Relaxed structures from a DFT study of the gas-phase oxidative addition NiCl2 + H2 → NiH2Cl2

They can include metastable forms and fragments. Learned potentials proposed many of the starting structures.

A free molecule (2 Cl, 2 H and 1 Ni atoms, quintet), relaxed in ωB97X-D3(BJ):
5
pbc="F F F"
Ni -0.062 0.06 -0.076
Cl 1.052 0.467 -1.777
Cl -1.973 0.423 0.642
H -0.064 -1.686 0.107
H 1.047 0.736 1.105
